Relaxed surfaces of GaZnPS (Pmn21)

Miller indices refer to the conventional cell with roughly a = 3.8 Å, b = 7.7 Å, c = 5.4 Å. A slab's termination, or an adsorbate's site, needn't be the most stable one. Unless it was free, the lattice is the bulk crystal's, which may come from another functional.

A (010) slab (4 Ga, 4 P, 4 S and 4 Zn atoms), relaxed in r2SCAN:
16
Lattice="3.8321 0 0 0 5.4298 0 0 0 27.3869" pbc="T T F"
S 0 1.281 6.882
Zn 1.916 2.425 7.4
Ga 0 0.081 8.884
P 1.916 4.174 8.883
P 0 1.44 10.817
Ga 1.916 2.788 10.786
Zn 0 0.032 12.672
S 1.916 4.071 12.753
S 0 1.356 14.634
Zn 1.916 2.747 14.715
Ga 0 0.073 16.6
P 1.916 4.155 16.57
P 0 1.459 18.503
Ga 1.916 2.796 18.503
Zn 0 5.14 19.987
S 1.916 3.996 20.505
